Relaxed surfaces of Y2Rh3Ga (R-3m)

Miller indices refer to the conventional cell with roughly a = 5.6 Å, c = 11.8 Å. A slab's termination, or an adsorbate's site, needn't be the most stable one. Unless it was free, the lattice is the bulk crystal's, which may come from another functional.

A (11-23) slab (10 Ga, 30 Rh and 20 Y atoms), relaxed in r2SCAN:
60
Lattice="9.3994 0 0 2.1814 9.9361 0 0 0 26.689" pbc="T T F"
Rh 3.174 5.412 8.047
Y 7.928 4.042 8.494
Y 8.928 8.635 8.474
Ga 4.535 1.093 8.791
Ga 5.482 6.103 8.795
Rh 9.253 1.047 8.894
Rh 4.968 3.637 8.925
Rh 10.195 5.969 8.866
Y 2.989 7.936 8.878
Y 1.83 2.912 8.967
Rh 6.03 8.677 8.968
Rh 6.698 1.581 9.895
Rh 7.64 6.565 9.955
Y 3.089 5.191 10.818
Y 2.004 0.166 10.852
Rh 4.133 2.15 11.039
Rh 9.305 4.634 11.029
Rh 10.429 9.577 10.956
Ga 8.849 2.181 11.071
Ga 9.908 7.135 11.059
Rh 5.195 7.168 11.108
Y 6.245 4.143 11.312
Y 7.341 9.15 11.344
Rh 1.657 2.73 12.16
Rh 2.715 7.704 12.214
Y 6.463 1.357 13.109
Y 7.531 6.312 13.104
Rh 3.298 0.799 13.345
Ga 3.859 3.277 13.308
Rh 4.388 5.767 13.345
Rh 9.614 8.277 13.325
Rh 8.562 3.257 13.364
Ga 4.918 8.258 13.381
Y 0.132 0.241 13.58
Y 1.246 5.223 13.585
Rh 6.062 3.831 14.475
Rh 7.119 8.805 14.529
Y 1.436 2.385 15.345
Y 2.532 7.392 15.377
Rh 3.582 4.366 15.581
Ga 8.268 4.4 15.63
Ga 9.328 9.354 15.618
Rh 7.747 1.957 15.733
Rh 8.871 6.901 15.66
Rh 4.644 9.385 15.65
Y 4.592 1.432 15.837
Y 5.688 6.343 15.871
Rh 1.137 4.97 16.734
Rh 9.297 0.018 16.794
Rh 2.747 2.858 17.721
Y 6.947 8.622 17.722
Rh 6.742 0.551 17.795
Y 5.788 3.599 17.811
Rh 7.981 5.566 17.823
Rh 3.809 7.898 17.764
Ga 2.06 0.505 17.898
Ga 3.295 5.431 17.894
Y 9.248 2.9 18.215
Y 10.249 7.493 18.195
Rh 5.603 6.123 18.642

A (01-12) slab (8 Ga, 24 Rh and 16 Y atoms), relaxed in r2SCAN:
48
Lattice="5.0864 0 0 0 11.1783 0 0 0 30.2661" pbc="T T F"
Ga 4.966 0 7.723
Rh 2.336 0 7.911
Y 1.517 2.694 8.551
Y 1.517 8.485 8.551
Rh 4.103 1.424 9.554
Rh 4.137 4.286 9.615
Rh 4.137 6.893 9.615
Rh 4.103 9.755 9.554
Y 1.764 5.589 10.441
Y 1.665 0 10.488
Rh 0.568 2.814 11.33
Rh 0.568 8.364 11.33
Ga 3.085 2.825 11.381
Ga 3.085 8.354 11.381
Y 4.378 0 12.392
Y 4.442 5.589 12.363
Rh 2.056 1.418 13.263
Rh 2.073 4.19 13.275
Rh 2.073 6.988 13.275
Rh 2.056 9.761 13.263
Y 4.793 2.796 14.148
Y 4.793 8.382 14.148
Ga 1.052 0 15.119
Rh 3.589 0 15.137
Ga 1.058 5.589 15.148
Rh 3.608 5.589 15.129
Y 2.404 2.793 16.118
Y 2.404 8.385 16.118
Rh 0.037 1.399 16.991
Rh 0.054 4.172 17.003
Rh 0.054 7.007 17.003
Rh 0.037 9.779 16.991
Y 2.755 0 17.903
Y 2.819 5.589 17.874
Rh 1.542 2.775 18.936
Ga 4.112 2.765 18.885
Rh 1.542 8.403 18.936
Ga 4.112 8.414 18.885
Y 0.347 0 19.825
Y 0.445 5.589 19.778
Rh 3.06 1.304 20.651
Rh 3.094 4.165 20.712
Rh 3.094 7.013 20.712
Rh 3.06 9.875 20.651
Y 0.594 2.896 21.715
Y 0.594 8.283 21.715
Rh 4.861 5.589 22.355
Ga 2.231 5.589 22.544

A (21-31) slab (12 Ga, 36 Rh and 24 Y atoms), relaxed in r2SCAN:
72
Lattice="5.0864 0 0 1.9205 23.1344 0 0 0 26.1472" pbc="T T F"
Rh 2.81 5.234 8.04
Y 4.413 11.449 8.109
Y 3.448 0.057 8.161
Ga 1.864 2.924 8.587
Ga 2.968 14.417 8.578
Rh 5.155 8.525 8.661
Rh 6.093 20.104 8.678
Rh 4.384 2.834 8.83
Rh 5.483 14.294 8.817
Y 5.345 5.552 9.098
Y 6.255 17.137 9.105
Rh 1.998 12.29 9.433
Rh 0.944 0.828 9.49
Y 2.695 7.67 9.493
Y 3.603 19.381 9.488
Rh 3.897 16.142 10.13
Ga 1.045 10.161 10.352
Ga 1.943 21.83 10.392
Rh 2.959 4.383 10.523
Rh 3.603 10.18 10.456
Rh 4.5 21.838 10.464
Y 4.384 12.874 11.06
Y 3.353 1.379 11.154
Rh 5.045 8.014 11.304
Rh 5.968 19.67 11.292
Y 1.644 14.829 11.452
Y 0.637 3.253 11.577
Rh 2.413 17.504 12.048
Ga 4.952 17.501 12.035
Rh 2.007 11.675 12.145
Rh 1.007 0.18 12.212
Ga 4.003 5.898 12.21
Rh 1.457 5.886 12.251
Y 2.306 8.575 12.787
Y 3.267 20.155 12.777
Rh 3.999 15.338 12.908
Rh 3.008 3.746 13.239
Y 4.701 10.508 13.36
Y 5.66 22.062 13.37
Ga 3.004 13.185 13.937
Rh 5.55 13.197 13.896
Rh 6 18.903 13.935
Rh 5 7.409 14.003
Ga 2.055 1.583 14.113
Rh 4.594 1.58 14.099
Y 6.37 15.83 14.571
Y 5.363 4.254 14.695
Rh 1.962 11.07 14.843
Rh 2.959 22.548 14.855
Y 3.654 17.704 14.994
Y 2.623 6.21 15.087
Rh 4.048 14.701 15.624
Rh 3.404 8.903 15.691
Rh 4.427 20.38 15.683
Ga 0.876 8.923 15.795
Ga 1.898 20.388 15.755
Rh 3.11 2.941 16.017
Rh 5.009 6.794 16.714
Y 4.312 11.414 16.654
Rh 6.063 18.255 16.657
Y 5.324 22.837 16.66
Y 0.752 1.947 17.042
Y 1.661 13.531 17.049
Rh 1.524 4.79 17.33
Rh 2.623 16.25 17.317
Rh 1.852 10.558 17.486
Rh 2.835 22.113 17.47
Ga 4.039 4.666 17.569
Ga 5.143 16.16 17.56
Y 2.594 7.635 18.038
Y 3.559 19.027 17.986
Rh 4.197 13.849 18.107

A (20-25) slab (14 Ga, 42 Rh and 28 Y atoms), relaxed in r2SCAN:
84
Lattice="5.5891 0 0 0 22.5311 0 0 0 27.125" pbc="T T F"
Ga 0 0.182 7.744
Y 0 4.863 8.125
Y 2.795 16.185 8.075
Rh 2.795 18.986 8.536
Rh 0 7.706 8.626
Rh 1.439 1.968 8.725
Rh 4.15 1.968 8.725
Rh 1.416 13.227 8.783
Rh 4.173 13.227 8.783
Y 0 10.376 9.017
Y 2.795 21.685 8.958
Y 0 19.524 9.185
Y 2.795 8.224 9.319
Ga 0 15.168 9.343
Ga 2.795 3.933 9.39
Rh 2.795 11.367 10.077
Rh 0 0.084 10.169
Rh 1.398 17.106 10.208
Rh 4.191 17.106 10.208
Rh 1.385 5.797 10.296
Rh 4.204 5.797 10.296
Y 2.795 14.382 10.836
Y 0 3.028 10.859
Ga 2.795 19.088 11.005
Ga 0 7.778 11.073
Y 0 12.577 11.203
Y 2.795 1.245 11.297
Rh 1.434 9.697 11.753
Rh 4.155 9.697 11.753
Rh 1.36 20.965 11.77
Rh 4.229 20.965 11.77
Rh 0 15.458 11.908
Rh 2.795 4.119 11.972
Y 0 18.285 12.424
Y 2.795 6.942 12.508
Ga 2.795 11.706 12.615
Ga 0 0.387 12.711
Y 2.795 16.546 13.05
Y 0 5.205 13.123
Rh 1.397 13.675 13.53
Rh 4.192 13.675 13.53
Rh 1.397 2.357 13.595
Rh 4.192 2.357 13.595
Rh 0 8.016 13.562
Rh 2.795 19.282 13.562
Y 0 10.828 14.002
Y 2.795 22.018 14.075
Ga 0 15.646 14.414
Ga 2.795 4.327 14.509
Y 2.795 9.091 14.617
Y 0 20.279 14.701
Rh 0 0.575 15.217
Rh 2.795 11.913 15.153
Rh 1.434 6.336 15.372
Rh 4.155 6.336 15.372
Rh 1.36 17.599 15.355
Rh 4.229 17.599 15.355
Y 2.795 14.788 15.828
Y 0 3.455 15.922
Ga 0 8.254 16.052
Ga 2.795 19.476 16.12
Y 2.795 1.651 16.289
Y 0 13.004 16.266
Rh 1.385 10.235 16.829
Rh 4.204 10.235 16.829
Rh 1.398 21.457 16.917
Rh 4.191 21.457 16.917
Rh 2.795 4.665 17.048
Rh 0 15.949 16.956
Ga 2.795 12.099 17.735
Ga 0 0.865 17.781
Y 2.795 7.808 17.806
Y 0 19.04 17.94
Y 0 5.657 18.108
Y 2.795 16.878 18.166
Rh 1.416 2.805 18.342
Rh 4.173 2.805 18.342
Rh 1.439 14.064 18.4
Rh 4.15 14.064 18.4
Rh 0 8.326 18.499
Rh 2.795 19.578 18.589
Y 0 11.169 19
Y 2.795 22.378 19.05
Ga 0 15.85 19.381

A (21-37) slab (9 Ga, 27 Rh and 18 Y atoms), relaxed in r2SCAN with the first 21 atoms held:
54
Lattice="9.3994 0 0 2.2328 9.1303 0 0 0 26.6683" pbc="T T F"
Y 9.612 1.44 11.368
Rh 2.258 7.387 11.475
Y 2.072 4.203 11.582
Rh 8.334 3.923 12.095
Rh 4.751 8.488 12.095
Ga 9.451 8.488 12.095
Y 5.198 3.642 12.608
Rh 5.011 0.459 12.714
Y 7.057 6.406 12.821
Ga 2.804 1.56 13.334
Rh 7.504 1.56 13.334
Rh 3.92 6.125 13.334
Y 10.183 5.845 13.847
Rh 9.996 2.661 13.954
Y 2.643 8.608 14.061
Rh 3.089 3.762 14.574
Ga 7.789 3.762 14.574
Rh 8.905 8.327 14.574
Y 5.769 8.047 15.086
Rh 5.582 4.863 15.193
Y 5.395 1.68 15.3
Y 6.094 4.337 7.841
Ga 3.932 1.958 8.472
Rh 4.854 6.619 8.516
Rh 8.578 1.832 8.646
Y 1.875 6.067 8.836
Y 3.876 8.998 9.054
Rh 1.605 2.894 9.173
Rh 4.12 4.11 9.648
Ga 8.834 4.093 9.586
Y 7.234 7.964 9.67
Rh 10.161 8.677 9.663
Y 6.477 1.977 10.336
Rh 6.663 5.181 10.287
Rh 3.424 1.573 10.836
Rh 9.241 6.24 10.86
Ga 4.451 6.31 10.905
Rh 2.257 1.512 15.804
Ga 3.373 5.926 15.782
Rh 8.003 6.012 15.804
Y 8.599 1.179 16.236
Rh 10.576 7.115 16.404
Rh 7.093 3.601 17.045
Rh 3.721 8.148 17.006
Y 10.001 4.292 17.098
Ga 8.363 8.167 17.059
Rh 3.955 0.243 17.533
Y 4.049 3.298 17.639
Y 5.993 6.169 17.843
Rh 6.393 1.281 17.993
Ga 1.646 1.237 18.199
Rh 3.019 5.704 18.179
Rh 8.836 2.142 18.679
Y 11.075 8.215 18.809

A (12-32) slab (12 Ga, 36 Rh and 24 Y atoms), relaxed in r2SCAN:
72
Lattice="9.3994 0 0 1.6103 12.9526 0 0 0 25.784" pbc="T T F"
Ga 9.353 0 7.816
Rh 0.952 6.978 7.967
Y 7.113 2.395 8.2
Y 3.127 8.71 8.228
Rh 0.633 2.182 8.661
Rh 6.178 8.593 8.732
Rh 3.361 5.739 8.815
Rh 8.85 12.201 8.828
Y 3.572 2.883 8.922
Y 9.158 9.299 8.878
Ga 1.118 4.702 9.338
Ga 6.611 11.092 9.338
Rh 5.658 4.642 9.412
Rh 1.867 11.067 9.419
Y 7.876 6.355 9.452
Y 4.025 12.858 9.653
Rh 5.363 0.6 10.011
Rh 8.334 3.743 10.283
Rh 4.466 10.16 10.337
Rh 1.695 7.038 10.429
Y 8.71 0.918 10.748
Y 4.868 7.34 10.769
Ga 6.054 2.827 11.076
Rh 1.392 2.915 11.181
Ga 2.237 9.306 11.246
Rh 6.937 9.321 11.19
Y 8.994 11.206 11.603
Y 3.438 4.782 11.669
Rh 3.831 1.944 11.968
Rh 6.648 5.173 11.962
Rh 2.776 11.645 11.976
Rh 9.39 8.423 12.076
Y 9.684 5.589 12.347
Y 5.833 12.063 12.342
Rh 6.339 0.963 12.735
Ga 1.651 1.012 12.871
Ga 7.178 7.462 12.913
Rh 2.489 7.512 13.049
Y 8.544 2.886 13.437
Y 4.606 9.365 13.442
Rh 8.837 0.052 13.708
Rh 2.18 3.302 13.822
Rh 4.997 6.531 13.816
Rh 7.663 9.782 13.808
Y 5.39 3.693 14.115
Y 1.445 10.221 14.181
Ga 8.202 12.121 14.538
Rh 7.436 5.56 14.603
Rh 3.502 12.107 14.594
Ga 2.774 5.647 14.708
Y 3.96 1.135 15.015
Y 9.518 7.557 15.036
Rh 7.134 1.437 15.355
Rh 5.973 11.267 15.447
Rh 9.893 4.732 15.501
Rh 3.465 7.875 15.773
Y 6.414 8.57 16.131
Y 0.952 2.12 16.332
Rh 3.17 3.833 16.372
Ga 7.711 3.772 16.446
Ga 3.828 10.335 16.446
Rh 8.572 10.361 16.365
Y 5.256 5.592 16.862
Y 10.68 12.129 16.906
Rh 5.467 2.736 16.969
Rh 1.589 9.226 16.956
Rh 8.195 6.293 17.123
Rh 4.261 12.835 17.052
Y 1.715 6.08 17.584
Y 7.311 12.718 17.556
Rh 7.876 1.497 17.817
Ga 8.875 8.475 17.968

A (11-23) slab (5 Ga, 15 Rh and 10 Y atoms), relaxed in r2SCAN with the first 12 atoms held:
30
Lattice="5.0864 0 0 -2.0155 9.1807 0 0 0 25.797" pbc="T T F"
Rh 0.048 5.088 11.314
Y 2.408 0.896 12.206
Rh 0.048 2.536 12.452
Ga -0.96 7.126 12.452
Rh 1.583 7.126 12.452
Y 2.773 4.176 12.699
Rh -1.968 9.165 13.591
Y 0.393 4.973 14.483
Rh 1.583 2.023 14.73
Ga 4.126 2.023 14.73
Rh 3.118 6.613 14.73
Y 0.758 8.253 14.977
Y 4.618 1.759 7.628
Ga 1.021 8.196 7.927
Rh 2.059 3.713 7.997
Y -0.178 5.207 8.097
Rh -1.602 8.091 8.056
Rh 2.068 1.039 9.011
Y 2.476 6.001 9.955
Rh 3.653 3.015 10.092
Ga 1.066 3.063 10.184
Rh 0.086 7.622 10.175
Y 4.785 0.092 10.443
Rh 3.03 4.047 15.874
Rh 3.054 1.469 16.9
Rh -0.365 6.062 16.869
Y -1.687 8.927 16.889
Ga 2.137 6.059 17.035
Y 0.459 3.273 17.304
Rh 0.992 8.19 17.768

A (10-11) slab (6 Ga, 18 Rh and 12 Y atoms), relaxed in r2SCAN with the first 14 atoms held:
36
Lattice="5.0864 0 0 -1.0553 9.3399 0 0 0 28.7339" pbc="T T F"
Y 0.298 3.54 12.128
Y 2.313 8.21 12.128
Rh 3.023 1.988 12.713
Rh -0.048 6.658 12.713
Y 0.663 0.436 13.297
Y 2.678 5.106 13.297
Rh 3.023 0.316 14.952
Rh 1.488 2.651 14.952
Ga 4.031 2.651 14.952
Rh -0.048 4.986 14.952
Ga 0.96 7.321 14.952
Rh 3.503 7.321 14.952
Y 0.298 0.196 16.606
Y 2.313 4.866 16.606
Y 3.275 2.142 7.826
Rh 0.96 0.941 8.307
Rh 3.144 5.001 8.25
Y 0.653 4.062 8.759
Y 2.311 8.118 8.804
Rh -0.119 8.344 10.428
Rh 4.468 1.234 10.453
Ga 1.961 1.334 10.519
Rh 1.525 5.99 10.542
Ga 4.05 6.013 10.456
Rh 3.001 3.658 10.557
Rh -0.056 3.297 17.192
Rh 2.009 8.007 17.169
Y 2.669 1.765 17.683
Y -0.37 6.419 18.075
Rh 2.073 6.258 19.209
Rh 3.396 3.885 19.328
Rh 0.583 8.859 19.315
Rh -0.001 1.638 19.445
Ga 0.91 3.974 19.478
Ga 3.096 8.654 19.466
Y 2.544 1.647 20.867

A (01-15) slab (10 Ga, 30 Rh and 20 Y atoms), relaxed in r2SCAN:
60
Lattice="9.3994 0 0 -3.3235 10.6728 0 0 0 25.9029" pbc="T T F"
Rh 1.542 3.408 8.012
Y 6.454 1.936 8.366
Y 4.578 7.323 8.432
Ga 3.778 4.12 8.699
Ga 2.159 9.442 8.71
Y 2.849 0.966 8.842
Y 1.143 6.139 8.821
Rh -0.134 1.482 8.894
Rh -0.945 4.006 8.904
Rh -1.767 6.854 8.899
Rh -2.537 9.363 8.9
Rh 6.011 4.855 9.634
Rh 4.41 10.092 9.681
Y -0.375 8.666 10.585
Rh 5.194 0.218 10.705
Rh 4.447 2.777 10.727
Y 1.343 3.343 10.68
Rh 2.683 8.084 10.733
Rh 3.522 5.562 10.763
Ga 0.529 0.158 10.858
Ga -1.172 5.492 10.859
Y 7.589 2.354 11.182
Y 5.904 7.696 11.174
Rh 2.765 0.85 11.825
Rh 1.069 6.197 11.831
Y 5.591 4.671 12.467
Y 3.938 10 12.51
Ga 4.948 1.531 12.94
Rh -1.419 6.896 12.932
Rh 0.226 1.514 12.971
Rh -0.597 4.205 12.951
Ga 3.258 6.878 12.963
Rh -2.258 9.541 12.951
Y 2.615 3.738 13.435
Y 0.945 9.082 13.392
Rh 7.137 2.213 14.072
Rh 5.441 7.559 14.077
Y 2.302 0.713 14.729
Y 0.617 6.055 14.721
Ga -0.022 2.917 15.044
Ga -1.723 8.251 15.045
Rh 4.684 2.847 15.14
Rh 5.523 0.325 15.17
Y 6.863 5.066 15.223
Rh 3.758 5.632 15.175
Rh 3.012 8.191 15.198
Y 5.258 10.416 15.318
Rh 0.472 8.99 16.221
Rh 2.195 3.554 16.269
Rh 0.573 1.555 17.004
Rh -0.248 4.403 16.999
Rh -1.06 6.928 17.009
Rh -1.98 9.719 17.003
Y 7.063 2.27 17.082
Y 5.357 7.443 17.061
Ga 4.428 4.289 17.204
Ga 2.723 9.64 17.193
Y 3.628 1.086 17.471
Y 1.752 6.473 17.537
Rh 6.664 5.001 17.891

A (11-26) slab (14 Ga, 42 Rh and 28 Y atoms), relaxed in r2SCAN:
84
Lattice="9.6807 0 0 -3.2269 13.667 0 0 0 26.5551" pbc="T T F"
Rh 7.116 4.681 7.841
Rh 2.557 4.593 7.933
Y 1.526 0.055 8.117
Y 4.783 6.479 8.158
Ga 4.809 13.595 8.5
Ga 1.614 6.743 8.555
Rh 4.823 3.384 8.721
Rh -1.687 10.05 8.702
Y 5.016 0.421 8.831
Y -1.548 6.898 8.846
Y 0.043 3.79 9.126
Rh 2.558 2.216 9.245
Rh 7.188 2.233 9.287
Rh 0.721 9.021 9.379
Rh 5.747 8.972 9.357
Y 3.247 10.655 9.401
Ga 0.028 11.375 9.912
Rh -0.002 1.018 10.025
Rh 3.217 7.88 10.121
Ga 6.472 4.556 10.173
Y 6.496 11.57 10.35
Y 3.12 4.85 10.549
Rh -0.764 13.594 10.734
Rh 3.981 13.539 10.805
Rh 0.731 6.739 10.905
Rh 5.63 6.798 10.954
Y -1.604 8.825 11.348
Y 4.88 2.108 11.409
Rh 1.659 12.434 11.503
Ga 1.61 2.238 11.599
Rh 8.106 5.657 11.705
Ga 4.822 9.085 11.7
Y 8.131 2.528 11.965
Y 1.596 9.35 12.008
Rh 0.758 4.499 12.402
Rh 4.001 11.329 12.351
Rh -0.799 11.354 12.432
Rh 5.657 4.595 12.578
Y 6.406 13.346 12.863
Y 3.234 6.618 13.064
Ga 3.189 13.617 13.211
Rh 3.227 3.37 13.278
Ga 0.038 6.789 13.344
Rh 6.454 10.203 13.278
Y 3.22 0.121 13.491
Y 6.501 7.06 13.692
Rh 0.797 2.144 13.977
Rh 4.026 9.053 14.123
Rh 5.695 2.24 14.153
Rh -0.774 9.078 14.204
Y 1.631 11.056 14.548
Y 8.003 4.211 14.59
Rh 8.029 1.082 14.85
Ga -1.595 11.321 14.855
Ga 4.843 4.501 14.956
Y 1.573 4.632 15.146
Rh 1.568 7.972 15.052
Y 4.831 11.582 15.207
Rh -2.403 13.608 15.602
Rh 5.723 0.001 15.651
Rh 3.991 6.813 15.821
Rh -0.754 6.867 15.751
Y 3.333 1.889 16.006
Y 6.411 8.836 16.205
Ga -0.019 2.183 16.382
Rh 0.01 12.527 16.434
Rh 6.456 5.721 16.53
Ga 3.199 9.031 16.644
Y -0.02 9.751 17.154
Rh -2.52 11.434 17.198
Rh 2.506 11.385 17.176
Rh -0.734 4.506 17.269
Rh 3.896 4.523 17.31
Y 6.41 2.949 17.429
Y 1.438 6.318 17.724
Y 4.775 13.508 17.709
Rh 1.631 3.355 17.834
Rh 4.914 10.356 17.853
Ga 1.613 13.663 18
Ga -1.582 6.811 18.055
Y 1.671 0.261 18.397
Y 4.928 6.684 18.438
Rh 3.897 2.146 18.622
Rh 9.018 2.058 18.714

A (12-35) slab (8 Ga, 24 Rh and 16 Y atoms), relaxed in r2SCAN with the first 17 atoms held:
48
Lattice="5.0864 0 0 -2.0155 14.4651 0 0 0 26.8654" pbc="T T F"
Y 2.773 8.05 11.766
Rh 0.048 3.769 11.987
Ga -0.96 11.002 11.987
Rh 1.583 11.002 11.987
Y 0.393 13.954 12.208
Rh 0.048 1.07 12.71
Y 2.773 2.651 13.212
Rh 1.583 5.603 13.433
Ga 4.126 5.603 13.433
Rh 3.118 12.835 13.433
Y 0.393 8.555 13.654
Rh 3.118 10.136 14.156
Y 0.758 11.717 14.658
Rh 1.583 0.204 14.878
Ga 4.126 0.204 14.878
Rh 3.118 7.436 14.878
Y 0.393 3.156 15.099
Ga 0.973 12.748 7.734
Y 4.617 1.06 7.845
Rh -1.654 12.818 7.875
Rh 2.087 2.972 8.514
Y -0.177 4.421 8.841
Rh 2.113 0.18 9.102
Ga 1.062 7.399 9.141
Y 2.673 10.245 9.15
Rh 3.524 7.235 9.239
Rh 0.096 11.893 9.874
Y 2.75 13.414 10.37
Rh 3.655 1.945 10.475
Ga 1.067 1.956 10.555
Rh 0.075 9.176 10.555
Y 2.476 4.894 10.792
Rh 0.093 6.434 11.256
Rh 3.121 4.728 15.59
Y 0.754 6.342 16.105
Rh 3.027 2.008 16.327
Rh -0.432 9.265 16.311
Ga 2.148 9.294 16.364
Y -1.642 12.272 16.48
Rh 1.039 13.731 16.955
Rh -0.372 3.842 17.628
Rh 1.085 11.21 17.627
Y 0.403 1.055 17.651
Ga 2.129 3.812 17.779
Y 3.413 6.638 18.119
Rh 1.094 8.378 18.42
Rh 0.984 5.811 18.829
Y -1.023 9.984 18.918

A (12-35) slab (8 Ga, 24 Rh and 16 Y atoms), relaxed in r2SCAN with the first 18 atoms held:
48
Lattice="5.0864 0 0 -2.0155 14.4651 0 0 0 26.6446" pbc="T T F"
Rh 2.063 2.801 11.264
Y -0.298 4.382 11.766
Rh 2.063 0.102 11.987
Ga 1.055 7.334 11.987
Rh 3.598 7.334 11.987
Y 2.408 10.287 12.208
Rh 0.048 11.868 12.71
Y 2.773 13.449 13.212
Ga 1.055 1.936 13.433
Rh 3.598 1.936 13.433
Rh 0.048 9.168 13.433
Y 2.408 4.888 13.654
Rh 0.048 6.469 14.156
Y 2.773 8.05 14.658
Rh 0.048 3.769 14.878
Ga -0.96 11.002 14.878
Rh 1.583 11.002 14.878
Y 0.393 13.954 15.099
Ga 3.019 9.056 7.738
Y -0.429 11.887 7.835
Rh 0.391 9.147 7.877
Rh 4.188 1.732 8
Rh 2.134 13.629 8.48
Y 1.794 0.856 8.758
Ga 3.064 3.719 9.086
Y -0.35 6.558 9.131
Rh 2.137 10.917 9.133
Rh 0.482 3.645 9.244
Rh 2.123 8.183 9.871
Y -0.318 9.744 10.364
Rh -1.439 12.726 10.485
Ga 1.058 12.737 10.539
Rh 2.147 5.508 10.557
Y 4.44 1.203 10.751
Rh 0.004 1.1 15.616
Y 2.707 2.642 16.078
Rh 1.562 5.579 16.324
Ga 4.136 5.595 16.342
Rh 3.112 12.807 16.331
Y 0.384 8.582 16.458
Rh 3.075 10 16.957
Rh 1.673 0.252 17.63
Y 0.594 11.796 17.599
Ga 4.133 0.126 17.729
Rh 3.153 7.476 17.666
Y 0.279 3.04 18.063
Rh 3.138 4.521 18.348
Y 0.978 6.332 18.871
